Relaxed structures: Fm-3m CaF2(110) on Pnma SrTa2O6(100)

2 cells of CaF2(110) on 1 of SrTa2O6(100), with [001] along [001]; the film is strained by +3.3% and −0.7% in the plane and −0.8% along its normal. The learned potential PET-MAD placed the film on the substrate, for up to three pairs of terminations. DFT then relaxed up to 6 Å on each side of the interface, with the rest of the substrate held and the rest of the film rigid, and the same atoms of each slab alone.

The interface (20 Ca, 40 F, 48 O, 8 Sr and 16 Ta atoms), relaxed in r2SCAN+rVV10:
132
Lattice="5.6083 0 0 0 7.6219 0 0 0 56" pbc="T T F"
O 3.246 0.171 7.553
O 3.256 3.652 7.556
Sr 4.843 1.908 7.946
O 1.987 5.719 9
Ta 2.438 3.85 9.146
Ta 2.435 7.589 9.144
O 0.524 0.361 9.526
O 2.75 1.909 9.51
O 0.526 3.454 9.525
O 3.594 4.256 10.619
O 3.592 7.184 10.618
Ta 5.375 0.009 11.283
Ta 5.375 3.795 11.283
O 0.252 5.718 11.276
O 4.867 1.907 11.454
Sr 2.585 5.718 12.483
O 1.221 0.266 12.582
O 1.223 3.549 12.581
O 4.384 4.075 13.118
O 4.384 7.357 13.118
Sr 3.018 1.905 13.288
O 0.789 5.716 14.282
Ta 0.212 3.841 14.421
Ta 0.212 7.592 14.421
O 5.426 1.905 14.469
O 2.023 0.383 15.194
O 2.023 3.428 15.194
O 4.827 4.194 16.014
O 4.827 7.239 16.014
O 2.621 5.716 16.739
Ta 3.016 0.03 16.787
Ta 3.016 3.781 16.787
O 3.594 1.905 16.926
Sr 0.214 5.716 17.92
O 1.58 0.264 18.09
O 1.58 3.547 18.09
O 4.028 4.075 18.621
O 4.028 7.357 18.621
Sr 5.394 1.905 18.79
O 2.015 5.716 19.784
Ta 2.592 3.841 19.923
Ta 2.592 7.592 19.923
O 2.987 1.905 19.972
O 0.781 0.383 20.696
O 0.781 3.428 20.696
O 3.586 4.194 21.516
O 3.586 7.239 21.516
O 0.183 5.716 22.241
Ta 5.396 0.03 22.289
Ta 5.396 3.781 22.289
O 4.819 1.905 22.428
Sr 2.59 5.716 23.422
O 1.224 0.264 23.592
O 1.224 3.547 23.592
O 4.392 4.078 24.137
O 4.392 7.353 24.136
Sr 3.026 1.904 24.208
O 0.747 5.715 25.263
O 5.367 1.904 25.45
Ta 0.238 3.825 25.431
Ta 0.238 7.601 25.431
O 2.035 0.44 26.08
O 2.036 3.366 26.079
O 5.073 4.164 27.184
O 2.852 5.713 27.22
O 5.072 7.264 27.183
Ta 3.17 0.022 27.549
Ta 3.171 3.781 27.549
O 3.605 1.902 27.722
Sr 0.645 5.711 29.106
O 2.381 3.943 29.176
O 2.381 7.48 29.177
F 4.518 5.705 30.899
F 4.363 1.892 31.307
F 1.674 5.705 31.322
Ca 2.996 0.063 31.375
F 1.673 1.893 31.404
Ca 2.995 3.722 31.373
Ca 0.203 1.892 33.114
F 1.598 3.817 33.224
F 4.422 3.875 33.159
Ca 0.233 5.703 33.175
F 4.422 7.531 33.16
F 1.597 7.589 33.225
F 4.413 1.891 35.042
F 1.614 1.891 35.083
Ca 3.014 3.797 35.095
F 1.619 5.702 35.094
F 4.423 5.702 35.094
Ca 3.014 7.607 35.095
Ca 0.212 1.89 36.98
F 1.615 3.795 36.98
F 4.419 3.795 36.98
Ca 0.212 5.701 36.98
F 1.615 7.606 36.98
F 4.419 7.606 36.98
F 1.615 1.89 38.884
F 4.419 1.89 38.884
Ca 3.017 3.795 38.884
F 1.615 5.701 38.884
F 4.419 5.701 38.884
Ca 3.017 7.606 38.884
Ca 0.212 1.89 40.788
F 1.615 3.795 40.788
F 4.419 3.795 40.788
Ca 0.212 5.701 40.788
F 1.615 7.606 40.788
F 4.419 7.606 40.788
F 1.615 1.89 42.692
F 4.419 1.89 42.692
Ca 3.017 3.795 42.692
F 1.615 5.701 42.692
F 4.419 5.701 42.692
Ca 3.017 7.606 42.692
Ca 0.213 1.891 44.566
F 1.618 3.794 44.605
F 4.42 3.794 44.606
Ca 0.213 5.702 44.566
F 1.618 7.605 44.605
F 4.42 7.605 44.606
F 1.622 1.888 46.472
F 4.406 1.887 46.474
F 1.622 5.699 46.472
F 4.406 5.698 46.474
Ca 3.016 3.793 46.59
Ca 3.016 7.604 46.59
Ca 0.212 1.887 48.22
Ca 0.212 5.698 48.22
F 1.522 3.793 48.416
F 4.511 3.792 48.422
F 1.522 7.604 48.416
F 4.511 7.603 48.422

The strained slab of Fm-3m CaF2(110) alone (20 Ca and 40 F atoms), relaxed in r2SCAN+rVV10:
60
Lattice="5.6083 0 0 0 7.6219 0 0 0 30.24" pbc="T T F"
F 1.701 1.881 6.556
F 4.331 1.881 6.555
F 1.701 5.692 6.555
F 4.331 5.692 6.556
Ca 3.016 3.787 6.734
Ca 3.016 7.598 6.734
Ca 0.212 1.882 8.376
Ca 0.212 5.692 8.376
F 1.604 3.787 8.488
F 4.428 3.787 8.488
F 1.604 7.598 8.487
F 4.428 7.598 8.488
F 1.612 1.882 10.357
F 4.416 1.882 10.357
Ca 3.015 3.788 10.394
F 1.614 5.693 10.357
F 4.418 5.693 10.357
Ca 3.015 7.599 10.394
Ca 0.211 1.883 12.265
F 1.613 3.788 12.265
F 4.417 3.788 12.265
Ca 0.211 5.694 12.265
F 1.613 7.599 12.265
F 4.417 7.599 12.265
F 1.613 1.883 14.169
F 4.417 1.883 14.169
Ca 3.015 3.788 14.169
F 1.613 5.694 14.169
F 4.417 5.694 14.169
Ca 3.015 7.599 14.169
Ca 0.211 1.883 16.073
F 1.613 3.788 16.073
F 4.417 3.788 16.073
Ca 0.211 5.694 16.073
F 1.613 7.599 16.073
F 4.417 7.599 16.073
F 1.613 1.883 17.977
F 4.417 1.883 17.977
Ca 3.015 3.788 17.977
F 1.613 5.694 17.977
F 4.417 5.694 17.977
Ca 3.015 7.599 17.977
Ca 0.211 1.883 19.851
F 1.616 3.787 19.891
F 4.418 3.787 19.891
Ca 0.211 5.694 19.851
F 1.616 7.598 19.891
F 4.418 7.598 19.891
F 1.621 1.881 21.757
F 4.404 1.88 21.759
F 1.621 5.692 21.757
F 4.404 5.691 21.759
Ca 3.014 3.786 21.875
Ca 3.014 7.597 21.875
Ca 0.21 1.88 23.506
Ca 0.21 5.691 23.506
F 1.521 3.786 23.702
F 4.51 3.785 23.707
F 1.521 7.597 23.702
F 4.51 7.596 23.707
